Relaxed structures from a DFT study of OH on Se's site in free-standing monolayer GaSe

They can include metastable forms and reference structures, such as a clean host or a free molecule. Learned potentials proposed many of the starting structures, and made any amorphous part.

A slab (Ga72HOSe71, net moment 1 μB), relaxed in rev-vdW-DF2:
145
Lattice="22.7553 0 0 -11.3777 19.7067 0 0 0 21" pbc="T T F"
Se 18.91 2.174 8.04
Se -1.909 5.528 8.04
Se -0.036 2.211 8.087
Se 3.8 2.175 8.103
Se 7.586 2.184 8.111
Se 11.368 2.187 8.107
Se 15.147 2.19 8.101
Se 1.89 5.451 8.139
Se 5.677 5.473 8.136
Se 9.466 5.478 8.122
Se 13.254 5.481 8.105
Se 17.047 5.486 8.091
Se -3.804 8.778 8.101
Se 0.007 8.755 8.126
Se 7.575 8.761 8.143
Se 11.361 8.769 8.124
Se 15.154 8.773 8.105
Se -1.885 12.038 8.119
Se 1.909 12.035 8.135
Se -5.691 12.053 8.108
Se 9.474 12.051 8.143
Se 13.263 12.055 8.122
Se -7.58 15.33 8.11
Se -3.777 15.318 8.112
Se 0.016 15.318 8.123
Se 3.806 15.321 8.135
Se 11.373 15.339 8.136
Se -9.465 18.614 8.104
Se -5.667 18.6 8.105
Se -1.88 18.603 8.112
Se 1.906 18.605 8.119
Se 5.696 18.609 8.125
Se 9.498 18.63 8.139
Se 3.79 8.74 8.156
Se 5.694 12.04 8.157
Se 7.6 15.34 8.156
Ga 20.778 3.332 9.212
Ga 0.025 0.037 9.276
Ga 11.388 -0.001 9.292
Ga 15.175 0.006 9.294
Ga 18.963 0.024 9.288
Ga 1.878 3.244 9.276
Ga 5.689 3.274 9.293
Ga 9.478 3.283 9.292
Ga 13.259 3.29 9.284
Ga 17.051 3.289 9.261
Ga 3.776 6.546 9.33
Ga -0.021 6.557 9.288
Ga 7.574 6.567 9.313
Ga 11.364 6.575 9.296
Ga 15.152 6.58 9.277
Ga 18.951 6.58 9.262
Ga -1.899 9.847 9.294
Ga 1.894 9.848 9.319
Ga 5.682 9.847 9.333
Ga 9.472 9.859 9.317
Ga 13.262 9.862 9.296
Ga 17.055 9.863 9.285
Ga -7.585 13.142 9.292
Ga -3.786 13.13 9.292
Ga 0.009 13.13 9.306
Ga 3.794 13.137 9.324
Ga 7.588 13.148 9.333
Ga 11.374 13.149 9.313
Ga -9.472 16.428 9.293
Ga -5.674 16.412 9.287
Ga -1.883 16.415 9.294
Ga 1.908 16.419 9.306
Ga 5.692 16.428 9.319
Ga 9.494 16.449 9.33
Ga -7.561 19.694 9.283
Ga -3.776 19.699 9.287
Ga 0.164 0.048 11.733
Ga 18.985 0.051 11.747
Ga 1.938 3.118 11.733
Ga 9.485 3.281 11.749
Ga 13.257 3.29 11.742
Ga 17.033 3.3 11.721
Ga 20.747 3.349 11.686
Ga -0.034 6.524 11.748
Ga 15.146 6.583 11.734
Ga 18.933 6.59 11.722
Ga 17.054 9.865 11.742
Ga -7.58 13.137 11.75
Ga -5.662 16.401 11.745
Ga -7.522 19.671 11.744
Ga -3.761 19.695 11.745
Ga 11.396 -0.001 11.75
Ga 15.184 0.011 11.752
Ga 5.711 3.267 11.751
Ga 3.748 6.498 11.791
Ga 7.57 6.564 11.771
Ga 11.363 6.575 11.754
Ga -1.899 9.836 11.753
Ga 1.889 9.834 11.775
Ga 5.674 9.835 11.792
Ga 9.471 9.86 11.776
Ga 13.262 9.864 11.754
Ga -3.782 13.123 11.75
Ga 0.01 13.126 11.764
Ga 3.795 13.137 11.782
Ga 7.594 13.16 11.792
Ga 11.374 13.154 11.772
Ga -9.455 16.412 11.751
Ga -1.877 16.411 11.752
Ga 1.912 16.42 11.764
Ga 5.702 16.439 11.775
Ga 9.52 16.498 11.791
O 0.624 1.829 12.52
H -0.234 2.324 12.638
Se 3.847 2.143 12.941
Se 7.602 2.175 12.93
Se 11.375 2.188 12.93
Se 15.148 2.203 12.921
Se 18.913 2.229 12.929
Se 1.819 5.33 12.92
Se 5.679 5.446 12.949
Se -1.955 5.496 12.93
Se 9.474 5.468 12.936
Se 13.262 5.48 12.923
Se 17.043 5.488 12.899
Se -0.008 8.72 12.931
Se -3.815 8.771 12.921
Se 11.372 8.762 12.94
Se 15.159 8.766 12.923
Se -5.689 12.046 12.93
Se -1.889 12.026 12.933
Se 13.276 12.053 12.936
Se -7.563 15.321 12.93
Se -3.771 15.311 12.929
Se 0.014 15.319 12.938
Se 11.398 15.351 12.949
Se -9.413 18.589 12.94
Se -5.641 18.584 12.93
Se -1.871 18.602 12.929
Se 1.915 18.615 12.933
Se 5.718 18.639 12.931
Se 9.568 18.752 12.92
Se 3.767 8.71 12.956
Se 7.58 8.751 12.959
Se 1.898 12.029 12.953
Se 5.691 12.042 12.96
Se 9.486 12.051 12.96
Se 3.806 15.333 12.953
Se 7.615 15.374 12.955

A slab (Ga72HOSe71, charge -1), relaxed in rev-vdW-DF2:
145
Lattice="22.7553 0 0 -11.3777 19.7067 0 0 0 21" pbc="T T F"
Se 0.004 2.191 7.941
Se -1.899 5.559 8.03
Se -9.41 18.567 8.036
Se 3.805 2.182 8.114
Se 1.896 5.488 8.113
Se 0.01 8.791 8.147
Se -5.656 18.604 8.148
Se 7.592 2.191 8.182
Se 11.385 2.192 8.209
Se 15.179 2.187 8.219
Se 18.958 2.18 8.155
Se 5.693 5.476 8.169
Se 9.485 5.475 8.202
Se 13.277 5.471 8.207
Se 17.068 5.471 8.189
Se -3.798 8.769 8.183
Se 3.798 8.763 8.181
Se 7.588 8.762 8.202
Se 11.379 8.759 8.209
Se 15.171 8.759 8.198
Se -5.688 12.044 8.193
Se 5.695 12.049 8.21
Se 9.481 12.048 8.209
Se 13.275 12.044 8.199
Se -1.891 12.055 8.181
Se 1.907 12.059 8.188
Se -7.579 15.318 8.185
Se -3.78 15.326 8.182
Se 0.012 15.334 8.2
Se 3.805 15.338 8.214
Se 7.588 15.336 8.221
Se 11.376 15.33 8.191
Se -1.877 18.613 8.188
Se 1.911 18.617 8.213
Se 5.708 18.622 8.215
Se 9.471 18.612 8.158
Ga 0.086 0.015 9.193
Ga 1.839 3.251 9.225
Ga -1.84 3.353 9.19
Ga 5.664 3.275 9.334
Ga -3.76 6.558 9.341
Ga -0.013 6.577 9.297
Ga 3.772 6.553 9.333
Ga -1.888 9.856 9.348
Ga -5.682 16.427 9.35
Ga -9.474 16.455 9.344
Ga -7.583 19.692 9.3
Ga 11.387 -0.002 9.382
Ga 19.015 0.03 9.416
Ga 9.478 3.28 9.376
Ga 13.286 3.28 9.391
Ga 17.104 3.277 9.373
Ga 7.577 6.564 9.368
Ga 11.382 6.566 9.383
Ga 15.184 6.566 9.374
Ga -5.682 9.855 9.373
Ga 1.896 9.86 9.351
Ga 5.683 9.852 9.376
Ga 9.481 9.858 9.384
Ga 13.28 9.857 9.379
Ga -7.58 13.142 9.374
Ga -3.787 13.141 9.365
Ga 0.005 13.14 9.368
Ga 3.796 13.147 9.382
Ga 7.588 13.151 9.392
Ga 11.382 13.151 9.376
Ga -1.892 16.425 9.368
Ga 1.906 16.428 9.387
Ga 5.697 16.448 9.398
Ga 9.494 16.458 9.376
Ga -3.787 19.702 9.353
Ga 3.819 19.701 9.397
H 20.988 1.171 10.965
Ga -0.211 0.364 11.588
Ga 21.069 2.913 11.585
Ga 1.678 3.158 11.691
Ga 5.605 3.27 11.791
Ga 9.456 3.277 11.834
Ga 13.291 3.278 11.848
Ga 17.142 3.274 11.834
Ga -3.696 6.472 11.805
Ga -0.048 6.52 11.76
Ga 3.738 6.503 11.79
Ga 7.564 6.556 11.826
Ga 11.38 6.564 11.841
Ga 15.195 6.562 11.83
Ga -5.668 9.836 11.829
Ga -1.888 9.835 11.805
Ga 1.882 9.834 11.807
Ga 5.67 9.835 11.834
Ga 9.478 9.858 11.842
Ga 13.284 9.859 11.837
Ga -3.792 13.138 11.823
Ga -0.002 13.13 11.827
Ga 3.788 13.134 11.839
Ga -7.589 13.164 11.831
Ga 7.589 13.156 11.849
Ga 11.384 13.163 11.832
Ga -5.7 16.438 11.808
Ga -1.903 16.424 11.827
Ga 1.899 16.424 11.846
Ga 9.511 16.494 11.837
Ga -9.516 16.552 11.808
Ga -7.65 19.69 11.763
Ga -3.816 19.703 11.809
Ga -0.005 19.705 11.839
Ga 18.985 0.013 11.875
Ga 5.692 16.443 11.857
Ga 3.812 19.7 11.856
O 0.075 2.232 12.224
Se 3.66 2.181 12.904
Se -1.826 5.314 12.911
Se 1.822 5.364 12.903
Se -9.584 18.753 12.912
Se 7.527 2.19 12.979
Se 11.367 2.192 13.012
Se 15.207 2.196 13.011
Se 19.062 2.215 12.997
Se 5.654 5.454 12.98
Se 9.468 5.471 13.008
Se 13.286 5.476 13.014
Se 17.101 5.474 12.987
Se -3.764 8.705 12.967
Se -0.002 8.718 12.962
Se 3.763 8.708 12.978
Se 7.576 8.748 13.008
Se 11.38 8.76 13.013
Se 15.181 8.756 13.009
Se -5.686 12.043 12.999
Se -1.898 12.028 12.993
Se 1.891 12.023 13.001
Se 5.685 12.033 13.012
Se 9.489 12.052 13.016
Se 13.277 12.053 13.01
Se -3.805 15.332 12.994
Se -0.008 15.322 13.006
Se 3.792 15.319 13.022
Se -7.616 15.378 12.97
Se 7.609 15.357 13.012
Se 11.395 15.357 12.991
Se -5.724 18.63 12.965
Se -1.916 18.616 13.002
Se 1.889 18.615 13.022
Se 9.554 18.688 12.999
Se 5.679 18.606 13.059
